Relaxed surfaces of Ni5B3 (I4/mcm)

Miller indices refer to the conventional cell with roughly a = 5.2 Å, c = 10.2 Å. A slab's termination, or an adsorbate's site, needn't be the most stable one. Unless it was free, the lattice is the bulk crystal's, which may come from another functional.

A (102) slab (30 B and 50 Ni atoms), relaxed in RPBE with the first 24 atoms held:
80
Lattice="5.2282 0 0 0 14.7395 0 0 0 22.2458" pbc="T T F"
B 4.592 1.355 9.729
Ni 4.321 3.524 9.723
B 0.636 8.725 9.729
Ni 0.907 10.894 9.723
B 1.978 0.403 10.675
Ni 3.521 5.603 10.681
B 3.25 7.773 10.675
Ni 1.707 12.973 10.681
Ni 0.907 2.237 11.001
Ni 4.321 9.607 11.001
B 2.614 3.637 11.123
Ni 0 7.322 11.123
B 2.614 11.006 11.123
Ni 0 14.691 11.123
Ni 0.907 5.036 11.244
Ni 4.321 12.406 11.244
Ni 3.521 1.67 11.565
B 1.978 6.87 11.571
Ni 1.707 9.04 11.565
B 3.25 14.24 11.571
Ni 4.321 3.749 12.523
B 4.592 5.918 12.517
Ni 0.907 11.119 12.523
B 0.636 13.288 12.517
Ni 1.776 1.929 7.112
B 1.918 4.158 7.083
Ni 3.452 9.298 7.112
B 3.311 11.528 7.083
Ni 0.001 3.656 7.37
Ni 0.989 5.934 7.386
Ni 5.227 11.025 7.37
Ni 4.24 13.303 7.386
Ni 4.24 1.351 7.644
B 3.276 3.213 7.589
Ni 0.988 8.721 7.644
B 1.953 10.583 7.589
B 2.597 7.344 7.655
B 2.631 14.714 7.655
Ni 3.422 5.342 7.818
Ni 1.807 12.712 7.818
Ni 0.894 0.031 8.799
B 0.603 2.258 8.751
Ni 4.334 7.401 8.799
B 4.625 9.628 8.751
B 5.182 5.431 9.13
B 0.046 12.801 9.13
Ni 1.682 4.066 9.203
Ni 3.547 11.436 9.203
Ni 2.592 1.79 9.339
Ni 2.636 9.16 9.339
Ni 1.69 6.863 9.464
Ni 3.538 14.233 9.464
Ni 1.69 0.41 12.781
Ni 3.538 7.78 12.781
Ni 2.592 5.483 12.907
Ni 2.636 12.853 12.907
Ni 1.682 3.207 13.043
Ni 3.547 10.577 13.043
B 5.182 1.842 13.116
B 0.046 9.212 13.116
Ni 0.894 7.242 13.447
Ni 4.334 14.612 13.447
B 0.603 5.015 13.495
B 4.625 12.385 13.495
Ni 3.422 1.931 14.428
Ni 1.807 9.301 14.428
Ni 4.24 5.922 14.602
B 2.631 7.299 14.591
Ni 0.988 13.292 14.602
B 2.597 14.669 14.591
B 3.276 4.06 14.657
B 1.953 11.43 14.657
Ni 0.989 1.34 14.86
Ni 0.001 3.618 14.875
Ni 4.24 8.709 14.86
Ni 5.227 10.988 14.875
Ni 1.776 5.345 15.134
Ni 3.452 12.715 15.134
B 1.918 3.115 15.163
B 3.311 10.485 15.163

A (102) slab (30 B and 50 Ni atoms), relaxed in RPBE with the first 42 atoms held:
80
Lattice="5.2282 0 0 0 14.7395 0 0 0 22.2458" pbc="T T F"
B 1.918 4.158 5.833
B 3.311 11.528 5.833
Ni 1.776 1.929 5.862
Ni 3.452 9.298 5.862
Ni 0.001 3.656 6.12
Ni 0.989 5.934 6.136
Ni 5.227 11.025 6.12
Ni 4.24 13.303 6.136
B 3.276 3.213 6.339
B 1.953 10.583 6.339
Ni 4.24 1.351 6.394
B 2.597 7.344 6.405
Ni 0.988 8.721 6.394
B 2.631 14.714 6.405
Ni 3.422 5.342 6.568
Ni 1.807 12.712 6.568
Ni 0.894 0.031 7.549
B 0.603 2.258 7.501
Ni 4.334 7.401 7.549
B 4.625 9.628 7.501
B 5.182 5.431 7.88
B 0.046 12.801 7.88
Ni 1.682 4.066 7.953
Ni 3.547 11.436 7.953
Ni 2.592 1.79 8.089
Ni 2.636 9.16 8.089
Ni 1.69 6.863 8.214
Ni 3.538 14.233 8.214
B 4.592 1.355 8.479
Ni 4.321 3.524 8.473
B 0.636 8.725 8.479
Ni 0.907 10.894 8.473
B 1.978 0.403 9.425
Ni 3.521 5.603 9.431
B 3.25 7.773 9.425
Ni 1.707 12.973 9.431
Ni 0.907 2.237 9.751
Ni 4.321 9.607 9.751
B 2.614 3.637 9.873
Ni 0 7.322 9.873
B 2.614 11.006 9.873
Ni 0 14.691 9.873
Ni 0.829 5.017 10.005
Ni 4.399 12.387 10.005
Ni 3.555 1.682 10.345
B 1.952 6.867 10.316
Ni 1.673 9.052 10.345
B 3.276 14.237 10.316
B 4.583 5.913 11.279
B 0.646 13.283 11.279
Ni 4.286 3.775 11.352
Ni 0.942 11.145 11.352
Ni 1.703 0.408 11.525
Ni 3.525 7.778 11.525
Ni 2.556 5.491 11.643
Ni 2.672 12.861 11.643
Ni 1.663 3.207 11.804
Ni 3.565 10.577 11.804
B 5.182 1.843 11.873
B 0.046 9.213 11.873
Ni 0.879 7.248 12.208
Ni 4.349 14.617 12.208
B 0.594 5.017 12.268
B 4.634 12.387 12.268
Ni 3.423 1.934 13.188
Ni 1.805 9.304 13.188
Ni 4.222 5.924 13.349
B 2.621 7.305 13.344
Ni 1.006 13.294 13.349
B 2.607 14.675 13.344
B 3.271 4.061 13.411
B 1.957 11.431 13.411
Ni 0.991 1.339 13.609
Ni 4.237 8.709 13.609
Ni 0.004 3.624 13.667
Ni 5.224 10.994 13.667
B 1.919 3.114 13.927
Ni 1.778 5.348 13.892
B 3.309 10.484 13.927
Ni 3.451 12.718 13.892

A (102) slab with N added as an adsorbate (60 B, 1 N and 100 Ni atoms), relaxed in RPBE with the first 84 atoms held:
161
Lattice="10.4565 0 0 0 14.7395 0 0 0 22.2458" pbc="T T F"
B 1.918 4.158 5.833
B 7.146 4.158 5.833
B 3.311 11.528 5.833
B 8.539 11.528 5.833
Ni 1.776 1.929 5.862
Ni 7.004 1.929 5.862
Ni 3.452 9.298 5.862
Ni 8.68 9.298 5.862
Ni 0.001 3.656 6.12
Ni 5.229 3.656 6.12
Ni 0.989 5.934 6.136
Ni 6.217 5.934 6.136
Ni -0.001 11.025 6.12
Ni 5.227 11.025 6.12
Ni 4.24 13.303 6.136
Ni 9.468 13.303 6.136
B 3.276 3.213 6.339
B 8.504 3.213 6.339
B 1.953 10.583 6.339
B 7.181 10.583 6.339
Ni 4.24 1.351 6.394
Ni 9.468 1.351 6.394
B 2.597 7.344 6.405
B 7.825 7.344 6.405
Ni 0.988 8.721 6.394
Ni 6.216 8.721 6.394
B 2.631 14.714 6.405
B 7.86 14.714 6.405
Ni 3.422 5.342 6.568
Ni 8.65 5.342 6.568
Ni 1.807 12.712 6.568
Ni 7.035 12.712 6.568
Ni 0.894 0.031 7.549
Ni 6.122 0.031 7.549
B 0.603 2.258 7.501
B 5.831 2.258 7.501
Ni 4.334 7.401 7.549
Ni 9.563 7.401 7.549
B 4.625 9.628 7.501
B 9.853 9.628 7.501
B 5.182 5.431 7.88
B 10.411 5.431 7.88
B 0.046 12.801 7.88
B 5.274 12.801 7.88
Ni 1.682 4.066 7.953
Ni 6.91 4.066 7.953
Ni 3.547 11.436 7.953
Ni 8.775 11.436 7.953
Ni 2.592 1.79 8.089
Ni 7.82 1.79 8.089
Ni 2.636 9.16 8.089
Ni 7.865 9.16 8.089
Ni 1.69 6.863 8.214
Ni 6.919 6.863 8.214
Ni 3.538 14.233 8.214
Ni 8.766 14.233 8.214
B 4.592 1.355 8.479
B 9.821 1.355 8.479
Ni 4.321 3.524 8.473
Ni 9.549 3.524 8.473
B 0.636 8.725 8.479
B 5.864 8.725 8.479
Ni 0.907 10.894 8.473
Ni 6.135 10.894 8.473
B 1.978 0.403 9.425
B 7.207 0.403 9.425
Ni 3.521 5.603 9.431
Ni 8.749 5.603 9.431
B 3.25 7.773 9.425
B 8.478 7.773 9.425
Ni 1.707 12.973 9.431
Ni 6.935 12.973 9.431
Ni 0.907 2.237 9.751
Ni 6.135 2.237 9.751
Ni 4.321 9.607 9.751
Ni 9.549 9.607 9.751
B 2.614 3.637 9.873
B 7.842 3.637 9.873
Ni 0 7.322 9.873
Ni 5.228 7.322 9.873
B 2.614 11.006 9.873
B 7.842 11.006 9.873
Ni 0 14.691 9.873
Ni 5.228 14.691 9.873
Ni 0.849 5.013 10.03
Ni 6.076 5.035 9.985
Ni 4.401 12.386 10.005
Ni 9.626 12.388 10.001
Ni 8.784 1.699 10.349
B 1.96 6.85 10.334
B 7.182 6.868 10.317
Ni 1.677 9.052 10.345
Ni 6.903 9.057 10.343
B 3.278 14.227 10.312
B 8.503 14.241 10.315
Ni 3.54 1.668 10.353
Ni 4.312 3.784 11.209
B 4.563 5.903 11.281
B 9.818 5.915 11.287
Ni 0.941 11.148 11.343
B 0.641 13.278 11.274
B 5.885 13.282 11.28
Ni 9.522 3.79 11.364
Ni 6.171 11.147 11.364
Ni 1.699 0.389 11.5
Ni 6.942 0.407 11.52
Ni 3.528 7.772 11.521
Ni 8.749 7.777 11.522
Ni 2.67 12.855 11.644
Ni 7.904 12.857 11.641
Ni 2.566 5.479 11.696
Ni 7.78 5.486 11.654
B 10.403 1.843 11.841
Ni 6.873 3.219 11.807
B 5.273 9.206 11.838
Ni 3.586 10.587 11.805
Ni 8.788 10.575 11.803
B 5.117 1.911 11.918
Ni 1.647 3.183 11.856
B 0.042 9.226 11.882
Ni 0.875 7.269 12.194
Ni 6.11 7.254 12.201
Ni 4.391 14.563 12.204
Ni 9.566 14.623 12.213
B 0.636 5.018 12.313
B 5.774 5.029 12.265
B 4.642 12.39 12.276
B 9.856 12.386 12.262
Ni 3.341 1.822 13.043
Ni 8.637 1.953 13.172
Ni 1.812 9.337 13.169
Ni 7.018 9.315 13.192
Ni 9.444 5.939 13.345
B 7.843 7.317 13.341
B 2.622 7.394 13.347
Ni 0.99 13.294 13.345
B 2.6 14.649 13.317
B 8.483 4.065 13.403
Ni 4.239 6.026 13.413
B 1.947 11.446 13.43
B 7.191 11.44 13.403
Ni 6.257 13.314 13.36
B 7.834 14.699 13.354
Ni 0.919 1.297 13.581
Ni 6.207 1.361 13.592
Ni 5.124 3.64 13.6
Ni 9.447 8.71 13.615
Ni 4.253 8.752 13.592
Ni 0.003 3.663 13.677
Ni 5.232 11.033 13.695
Ni 10.447 10.993 13.658
B 7.082 3.158 13.903
Ni 6.974 5.348 13.888
B 3.314 10.513 13.928
B 8.533 10.487 13.931
Ni 3.443 12.728 13.897
Ni 8.683 12.723 13.894
Ni 1.707 5.665 13.977
B 1.948 2.933 14.127
B 3.497 4.49 14.421
N 2.337 3.972 15.007

A (102) slab with N added as an adsorbate (60 B, 1 N and 100 Ni atoms), relaxed in RPBE with the first 84 atoms held:
161
Lattice="10.4565 0 0 0 14.7395 0 0 0 22.2458" pbc="T T F"
B 1.918 4.158 5.833
B 7.146 4.158 5.833
B 3.311 11.528 5.833
B 8.539 11.528 5.833
Ni 1.776 1.929 5.862
Ni 7.004 1.929 5.862
Ni 3.452 9.298 5.862
Ni 8.68 9.298 5.862
Ni 0.001 3.656 6.12
Ni 5.229 3.656 6.12
Ni 0.989 5.934 6.136
Ni 6.217 5.934 6.136
Ni -0.001 11.025 6.12
Ni 5.227 11.025 6.12
Ni 4.24 13.303 6.136
Ni 9.468 13.303 6.136
B 3.276 3.213 6.339
B 8.504 3.213 6.339
B 1.953 10.583 6.339
B 7.181 10.583 6.339
Ni 4.24 1.351 6.394
Ni 9.468 1.351 6.394
B 2.597 7.344 6.405
B 7.825 7.344 6.405
Ni 0.988 8.721 6.394
Ni 6.216 8.721 6.394
B 2.631 14.714 6.405
B 7.86 14.714 6.405
Ni 3.422 5.342 6.568
Ni 8.65 5.342 6.568
Ni 1.807 12.712 6.568
Ni 7.035 12.712 6.568
Ni 0.894 0.031 7.549
Ni 6.122 0.031 7.549
B 0.603 2.258 7.501
B 5.831 2.258 7.501
Ni 4.334 7.401 7.549
Ni 9.563 7.401 7.549
B 4.625 9.628 7.501
B 9.853 9.628 7.501
B 5.182 5.431 7.88
B 10.411 5.431 7.88
B 0.046 12.801 7.88
B 5.274 12.801 7.88
Ni 1.682 4.066 7.953
Ni 6.91 4.066 7.953
Ni 3.547 11.436 7.953
Ni 8.775 11.436 7.953
Ni 2.592 1.79 8.089
Ni 7.82 1.79 8.089
Ni 2.636 9.16 8.089
Ni 7.865 9.16 8.089
Ni 1.69 6.863 8.214
Ni 6.919 6.863 8.214
Ni 3.538 14.233 8.214
Ni 8.766 14.233 8.214
B 4.592 1.355 8.479
B 9.821 1.355 8.479
Ni 4.321 3.524 8.473
Ni 9.549 3.524 8.473
B 0.636 8.725 8.479
B 5.864 8.725 8.479
Ni 0.907 10.894 8.473
Ni 6.135 10.894 8.473
B 1.978 0.403 9.425
B 7.207 0.403 9.425
Ni 3.521 5.603 9.431
Ni 8.749 5.603 9.431
B 3.25 7.773 9.425
B 8.478 7.773 9.425
Ni 1.707 12.973 9.431
Ni 6.935 12.973 9.431
Ni 0.907 2.237 9.751
Ni 6.135 2.237 9.751
Ni 4.321 9.607 9.751
Ni 9.549 9.607 9.751
B 2.614 3.637 9.873
B 7.842 3.637 9.873
Ni 0 7.322 9.873
Ni 5.228 7.322 9.873
B 2.614 11.006 9.873
B 7.842 11.006 9.873
Ni 0 14.691 9.873
Ni 5.228 14.691 9.873
Ni 0.821 5.012 10.01
Ni 6.058 5.015 10.003
Ni 4.394 12.389 10.008
Ni 9.626 12.388 10.006
Ni 3.555 1.682 10.344
Ni 8.783 1.702 10.347
B 1.951 6.867 10.311
B 7.181 6.865 10.315
Ni 1.673 9.052 10.346
Ni 6.903 9.054 10.343
B 3.274 14.239 10.313
B 8.501 14.238 10.314
B 4.583 5.916 11.272
B 9.816 5.912 11.279
Ni 0.948 11.145 11.347
B 0.647 13.281 11.277
B 5.873 13.284 11.28
Ni 4.277 3.782 11.351
Ni 9.55 3.77 11.43
Ni 6.17 11.144 11.355
Ni 1.694 0.425 11.526
Ni 6.931 0.41 11.522
Ni 3.521 7.776 11.519
Ni 8.749 7.766 11.522
Ni 2.553 5.484 11.64
Ni 7.791 5.474 11.638
Ni 2.667 12.874 11.648
Ni 7.897 12.859 11.644
Ni 1.677 3.21 11.835
Ni 6.886 3.209 11.797
Ni 3.57 10.586 11.802
Ni 8.788 10.571 11.802
B 5.155 1.847 11.898
B 10.44 1.809 11.853
B 0.044 9.214 11.878
B 5.275 9.206 11.854
Ni 6.122 7.244 12.203
Ni 0.875 7.253 12.203
Ni 4.36 14.603 12.216
Ni 9.578 14.595 12.201
B 0.61 5.006 12.29
B 5.824 5.015 12.262
B 4.635 12.387 12.267
B 9.859 12.376 12.259
Ni 3.419 1.913 13.123
Ni 8.623 1.91 13.136
Ni 1.813 9.306 13.184
Ni 7.028 9.299 13.189
B 3.244 4.106 13.333
Ni 4.238 5.947 13.33
Ni 9.459 5.91 13.343
B 2.627 7.333 13.346
B 7.856 7.296 13.346
B 2.6 14.641 13.319
B 7.832 14.659 13.334
B 8.513 4.039 13.371
B 1.955 11.424 13.411
B 7.188 11.423 13.396
Ni 0.993 13.268 13.357
Ni 6.238 13.292 13.357
Ni 6.22 1.334 13.613
Ni 4.249 8.717 13.598
Ni 9.458 8.696 13.612
Ni 0.926 1.201 13.673
Ni 5.218 3.617 13.651
Ni 5.229 11 13.676
Ni 10.45 10.975 13.658
Ni 0.006 3.586 13.77
B 7.141 3.119 13.912
Ni 7.012 5.334 13.887
Ni 1.774 5.48 13.893
B 3.314 10.485 13.928
B 8.536 10.473 13.93
Ni 3.45 12.706 13.894
Ni 8.683 12.7 13.891
B 2.131 3.293 14.284
N 1.15 2.577 14.925

A (102) slab with N added as an adsorbate (60 B, 1 N and 100 Ni atoms), relaxed in RPBE with the first 84 atoms held:
161
Lattice="10.4565 0 0 0 14.7395 0 0 0 22.2458" pbc="T T F"
B 1.918 4.158 5.833
B 7.146 4.158 5.833
B 3.311 11.528 5.833
B 8.539 11.528 5.833
Ni 1.776 1.929 5.862
Ni 7.004 1.929 5.862
Ni 3.452 9.298 5.862
Ni 8.68 9.298 5.862
Ni 0.001 3.656 6.12
Ni 5.229 3.656 6.12
Ni 0.989 5.934 6.136
Ni 6.217 5.934 6.136
Ni -0.001 11.025 6.12
Ni 5.227 11.025 6.12
Ni 4.24 13.303 6.136
Ni 9.468 13.303 6.136
B 3.276 3.213 6.339
B 8.504 3.213 6.339
B 1.953 10.583 6.339
B 7.181 10.583 6.339
Ni 4.24 1.351 6.394
Ni 9.468 1.351 6.394
B 2.597 7.344 6.405
B 7.825 7.344 6.405
Ni 0.988 8.721 6.394
Ni 6.216 8.721 6.394
B 2.631 14.714 6.405
B 7.86 14.714 6.405
Ni 3.422 5.342 6.568
Ni 8.65 5.342 6.568
Ni 1.807 12.712 6.568
Ni 7.035 12.712 6.568
Ni 0.894 0.031 7.549
Ni 6.122 0.031 7.549
B 0.603 2.258 7.501
B 5.831 2.258 7.501
Ni 4.334 7.401 7.549
Ni 9.563 7.401 7.549
B 4.625 9.628 7.501
B 9.853 9.628 7.501
B 5.182 5.431 7.88
B 10.411 5.431 7.88
B 0.046 12.801 7.88
B 5.274 12.801 7.88
Ni 1.682 4.066 7.953
Ni 6.91 4.066 7.953
Ni 3.547 11.436 7.953
Ni 8.775 11.436 7.953
Ni 2.592 1.79 8.089
Ni 7.82 1.79 8.089
Ni 2.636 9.16 8.089
Ni 7.865 9.16 8.089
Ni 1.69 6.863 8.214
Ni 6.919 6.863 8.214
Ni 3.538 14.233 8.214
Ni 8.766 14.233 8.214
B 4.592 1.355 8.479
B 9.821 1.355 8.479
Ni 4.321 3.524 8.473
Ni 9.549 3.524 8.473
B 0.636 8.725 8.479
B 5.864 8.725 8.479
Ni 0.907 10.894 8.473
Ni 6.135 10.894 8.473
B 1.978 0.403 9.425
B 7.207 0.403 9.425
Ni 3.521 5.603 9.431
Ni 8.749 5.603 9.431
B 3.25 7.773 9.425
B 8.478 7.773 9.425
Ni 1.707 12.973 9.431
Ni 6.935 12.973 9.431
Ni 0.907 2.237 9.751
Ni 6.135 2.237 9.751
Ni 4.321 9.607 9.751
Ni 9.549 9.607 9.751
B 2.614 3.637 9.873
B 7.842 3.637 9.873
Ni 0 7.322 9.873
Ni 5.228 7.322 9.873
B 2.614 11.006 9.873
B 7.842 11.006 9.873
Ni 0 14.691 9.873
Ni 5.228 14.691 9.873
Ni 0.835 5.018 10.006
Ni 6.059 5.021 10.001
Ni 4.39 12.379 10.031
Ni 9.607 12.403 9.994
Ni 3.555 1.694 10.334
Ni 8.781 1.685 10.345
B 1.956 6.855 10.305
B 7.183 6.87 10.313
Ni 1.681 9.049 10.347
Ni 6.898 9.081 10.346
B 3.268 14.22 10.333
B 8.503 14.236 10.318
Ni 0.899 11.149 11.242
B 4.589 5.914 11.274
B 9.804 5.909 11.277
B 0.661 13.27 11.303
B 5.858 13.281 11.289
Ni 4.294 3.781 11.351
Ni 9.522 3.773 11.36
Ni 6.163 11.157 11.416
Ni 1.709 0.403 11.518
Ni 6.929 0.412 11.523
Ni 3.521 7.775 11.507
Ni 8.742 7.776 11.516
Ni 2.57 5.487 11.646
Ni 7.789 5.479 11.637
Ni 2.663 12.836 11.686
Ni 7.899 12.867 11.653
B 10.418 1.831 11.819
Ni 1.647 3.221 11.802
Ni 6.895 3.206 11.804
B 0.052 9.198 11.813
B 5.269 9.201 11.823
Ni 3.573 10.541 11.844
Ni 8.85 10.608 11.831
B 5.192 1.868 11.871
Ni 0.852 7.192 12.18
Ni 6.133 7.254 12.199
Ni 9.587 14.611 12.215
Ni 4.351 14.682 12.157
B 0.59 5.019 12.271
B 5.833 5.025 12.263
B 4.574 12.385 12.322
B 9.934 12.394 12.323
Ni 1.768 9.177 13.132
Ni 8.672 1.948 13.183
Ni 3.432 1.993 13.187
Ni 7.017 9.34 13.184
B 2.626 7.258 13.301
Ni 6.208 13.303 13.347
B 7.833 14.68 13.334
B 2.619 0.079 13.356
B 3.291 4.092 13.445
B 8.497 4.078 13.393
Ni 4.244 5.937 13.35
Ni 9.435 5.954 13.357
B 7.851 7.338 13.354
B 7.15 11.438 13.433
Ni 1.029 13.449 13.436
Ni 6.235 1.35 13.614
Ni 0.974 1.412 13.58
Ni 4.296 8.667 13.577
Ni 9.459 8.734 13.579
Ni 5.25 3.643 13.671
Ni 10.453 3.679 13.701
Ni 0.078 11.02 13.74
Ni 5.131 11.042 13.734
B 7.16 3.12 13.929
B 1.917 3.166 13.928
Ni 1.782 5.369 13.898
Ni 7.011 5.369 13.89
B 8.567 10.528 13.897
Ni 8.671 12.723 13.893
Ni 3.525 13.106 13.964
B 3.278 10.374 14.111
B 1.953 11.947 14.284
N 1.949 10.563 14.627

A (102) slab with O added as an adsorbate (60 B, 100 Ni and 1 O atoms), relaxed in RPBE with the first 84 atoms held:
161
Lattice="10.4565 0 0 0 14.7395 0 0 0 22.2458" pbc="T T F"
B 1.918 4.158 5.833
B 7.146 4.158 5.833
B 3.311 11.528 5.833
B 8.539 11.528 5.833
Ni 1.776 1.929 5.862
Ni 7.004 1.929 5.862
Ni 3.452 9.298 5.862
Ni 8.68 9.298 5.862
Ni 0.001 3.656 6.12
Ni 5.229 3.656 6.12
Ni 0.989 5.934 6.136
Ni 6.217 5.934 6.136
Ni -0.001 11.025 6.12
Ni 5.227 11.025 6.12
Ni 4.24 13.303 6.136
Ni 9.468 13.303 6.136
B 3.276 3.213 6.339
B 8.504 3.213 6.339
B 1.953 10.583 6.339
B 7.181 10.583 6.339
Ni 4.24 1.351 6.394
Ni 9.468 1.351 6.394
B 2.597 7.344 6.405
B 7.825 7.344 6.405
Ni 0.988 8.721 6.394
Ni 6.216 8.721 6.394
B 2.631 14.714 6.405
B 7.86 14.714 6.405
Ni 3.422 5.342 6.568
Ni 8.65 5.342 6.568
Ni 1.807 12.712 6.568
Ni 7.035 12.712 6.568
Ni 0.894 0.031 7.549
Ni 6.122 0.031 7.549
B 0.603 2.258 7.501
B 5.831 2.258 7.501
Ni 4.334 7.401 7.549
Ni 9.563 7.401 7.549
B 4.625 9.628 7.501
B 9.853 9.628 7.501
B 5.182 5.431 7.88
B 10.411 5.431 7.88
B 0.046 12.801 7.88
B 5.274 12.801 7.88
Ni 1.682 4.066 7.953
Ni 6.91 4.066 7.953
Ni 3.547 11.436 7.953
Ni 8.775 11.436 7.953
Ni 2.592 1.79 8.089
Ni 7.82 1.79 8.089
Ni 2.636 9.16 8.089
Ni 7.865 9.16 8.089
Ni 1.69 6.863 8.214
Ni 6.919 6.863 8.214
Ni 3.538 14.233 8.214
Ni 8.766 14.233 8.214
B 4.592 1.355 8.479
B 9.821 1.355 8.479
Ni 4.321 3.524 8.473
Ni 9.549 3.524 8.473
B 0.636 8.725 8.479
B 5.864 8.725 8.479
Ni 0.907 10.894 8.473
Ni 6.135 10.894 8.473
B 1.978 0.403 9.425
B 7.207 0.403 9.425
Ni 3.521 5.603 9.431
Ni 8.749 5.603 9.431
B 3.25 7.773 9.425
B 8.478 7.773 9.425
Ni 1.707 12.973 9.431
Ni 6.935 12.973 9.431
Ni 0.907 2.237 9.751
Ni 6.135 2.237 9.751
Ni 4.321 9.607 9.751
Ni 9.549 9.607 9.751
B 2.614 3.637 9.873
B 7.842 3.637 9.873
Ni 0 7.322 9.873
Ni 5.228 7.322 9.873
B 2.614 11.006 9.873
B 7.842 11.006 9.873
Ni 0 14.691 9.873
Ni 5.228 14.691 9.873
Ni 0.842 5.024 10.01
Ni 6.049 5.019 10.019
Ni 4.401 12.393 10.004
Ni 9.625 12.388 9.998
Ni 3.553 1.664 10.341
Ni 8.787 1.683 10.345
B 1.963 6.865 10.348
B 7.187 6.863 10.317
Ni 1.687 9.051 10.337
Ni 6.913 9.06 10.339
B 3.274 14.23 10.312
B 8.505 14.236 10.311
Ni 4.277 3.752 11.323
Ni 9.528 3.782 11.334
B 4.566 5.911 11.293
B 9.834 5.92 11.299
Ni 0.938 11.149 11.318
B 0.647 13.279 11.275
B 5.882 13.284 11.277
Ni 6.164 11.143 11.375
Ni 1.701 0.407 11.518
Ni 6.944 0.407 11.518
Ni 8.768 7.776 11.526
Ni 7.792 5.485 11.641
Ni 3.498 7.733 11.586
Ni 2.667 12.861 11.647
Ni 7.901 12.853 11.639
Ni 2.542 5.451 11.685
B 5.275 9.166 11.733
Ni 1.68 3.183 11.799
Ni 6.91 3.199 11.796
Ni 3.621 10.614 11.789
Ni 8.775 10.569 11.801
B 5.202 1.826 11.875
B 10.408 1.841 11.885
B 0.045 9.234 11.893
Ni 6.13 7.24 12.194
Ni 0.885 7.278 12.199
Ni 4.361 14.595 12.196
Ni 9.582 14.607 12.201
B 0.61 5.021 12.31
B 5.819 5.004 12.268
B 4.644 12.404 12.289
B 9.864 12.382 12.254
Ni 1.85 9.393 13.11
Ni 3.425 1.868 13.184
Ni 8.649 1.908 13.185
Ni 6.998 9.323 13.192
B 3.271 3.942 13.266
Ni 4.292 5.825 13.345
Ni 9.451 5.901 13.35
B 7.849 7.294 13.341
B 7.215 11.446 13.34
B 2.597 14.644 13.331
B 7.856 14.676 13.348
B 8.5 4.032 13.395
Ni 0.99 13.286 13.356
Ni 6.257 13.342 13.353
Ni 4.378 8.874 13.526
B 1.946 11.466 13.483
Ni 0.981 1.281 13.617
Ni 6.229 1.305 13.615
Ni 5.232 3.549 13.633
Ni 10.448 3.564 13.636
B 2.576 7.548 13.613
Ni 9.437 8.698 13.618
Ni 10.448 10.974 13.638
Ni 5.267 11.123 13.761
B 1.917 3.024 13.93
B 7.15 3.085 13.929
Ni 7.008 5.301 13.888
B 8.531 10.476 13.924
B 3.352 10.568 13.908
Ni 8.695 12.717 13.887
Ni 3.448 12.765 13.908
Ni 1.799 5.092 14.021
O 2.782 6.736 14.651
